Relaxed structures: Ta2PtCu3

In Ta2PtCu3, every Cu atom was replaced by Ti or Ga. Each began in the structure of Ta2PtCu3, and the atoms and the lattice relaxed within its symmetry.

Ta2PtCu3 (R-3m), relaxed in HISS:
{"group": "R-3m", "cell": {"a": 4.877, "c": 12.381}, "sites": [["Cu", "9d", 0, 0.5, 0.5], ["Pt", "3a", 0, 0, 0], ["Ta", "6c", 0, 0, 0.3801]]}

Ta2PtTi3 (R-3m), relaxed in PBEsol:
{"group": "R-3m", "cell": {"a": 5.2, "c": 12.602}, "sites": [["Pt", "3a", 0, 0, 0], ["Ta", "6c", 0, 0, 0.374], ["Ti", "9d", 0, 0.5, 0.5]]}

Ta2PtTi3 (R-3m), relaxed in r2SCAN+SOC:
{"group": "R-3m", "cell": {"a": 5.276, "c": 12.533}, "sites": [["Pt", "3a", 0, 0, 0], ["Ta", "6c", 0, 0, 0.3748], ["Ti", "9d", 0, 0.5, 0.5]]}

Ta2PtTi3 (R-3m), relaxed in HSE06:
{"group": "R-3m", "cell": {"a": 5.324, "c": 12.347}, "sites": [["Pt", "3a", 0, 0, 0], ["Ta", "6c", 0, 0, 0.3758], ["Ti", "9d", 0, 0.5, 0.5]]}

Ta2PtTi3 (R-3m), relaxed in HISS:
{"group": "R-3m", "cell": {"a": 5.339, "c": 12.245}, "sites": [["Pt", "3a", 0, 0, 0], ["Ta", "6c", 0, 0, 0.3761], ["Ti", "9d", 0, 0.5, 0.5]]}

Ta2PtGa3 (R-3m), relaxed in PBEsol:
{"group": "R-3m", "cell": {"a": 5.094, "c": 12.211}, "sites": [["Ga", "9d", 0, 0.5, 0.5], ["Pt", "3a", 0, 0, 0], ["Ta", "6c", 0, 0, 0.3797]]}

Ta2PtGa3 (R-3m), relaxed in r2SCAN+SOC:
{"group": "R-3m", "cell": {"a": 5.113, "c": 12.232}, "sites": [["Ga", "9d", 0, 0.5, 0.5], ["Pt", "3a", 0, 0, 0], ["Ta", "6c", 0, 0, 0.3794]]}

Ta2PtGa3 (R-3m), relaxed in HSE06:
{"group": "R-3m", "cell": {"a": 5.127, "c": 12.225}, "sites": [["Ga", "9d", 0, 0.5, 0.5], ["Pt", "3a", 0, 0, 0], ["Ta", "6c", 0, 0, 0.3798]]}

Ta2PtGa3 (R-3m), relaxed in HISS:
{"group": "R-3m", "cell": {"a": 5.104, "c": 12.181}, "sites": [["Ga", "9d", 0, 0.5, 0.5], ["Pt", "3a", 0, 0, 0], ["Ta", "6c", 0, 0, 0.3796]]}

Ta2PtGa3 (R-3m), held on the lattice of Ta2PtCu3, relaxed in r2SCAN:
{"group": "R-3m", "cell": {"a": 4.88, "c": 12.342}, "sites": [["Ga", "9d", 0, 0.5, 0.5], ["Pt", "3a", 0, 0, 0], ["Ta", "6c", 0, 0, 0.3792]]}

Ta2PtGa3 (R-3m), held on the lattice of Ta2PtCu3, relaxed in PBEsol:
{"group": "R-3m", "cell": {"a": 4.849, "c": 12.325}, "sites": [["Ga", "9d", 0, 0.5, 0.5], ["Pt", "3a", 0, 0, 0], ["Ta", "6c", 0, 0, 0.3794]]}

Ta2PtGa3 (R-3m), held on the lattice of Ta2PtCu3, relaxed in r2SCAN+SOC:
{"group": "R-3m", "cell": {"a": 4.879, "c": 12.334}, "sites": [["Ga", "9d", 0, 0.5, 0.5], ["Pt", "3a", 0, 0, 0], ["Ta", "6c", 0, 0, 0.3792]]}

Ta2PtGa3 (R-3m), held on the lattice of Ta2PtCu3, relaxed in HSE06:
{"group": "R-3m", "cell": {"a": 4.89, "c": 12.408}, "sites": [["Ga", "9d", 0, 0.5, 0.5], ["Pt", "3a", 0, 0, 0], ["Ta", "6c", 0, 0, 0.3793]]}

Ta2PtGa3 (R-3m), held on the lattice of Ta2PtCu3, relaxed in HISS:
{"group": "R-3m", "cell": {"a": 4.877, "c": 12.391}, "sites": [["Ga", "9d", 0, 0.5, 0.5], ["Pt", "3a", 0, 0, 0], ["Ta", "6c", 0, 0, 0.3792]]}
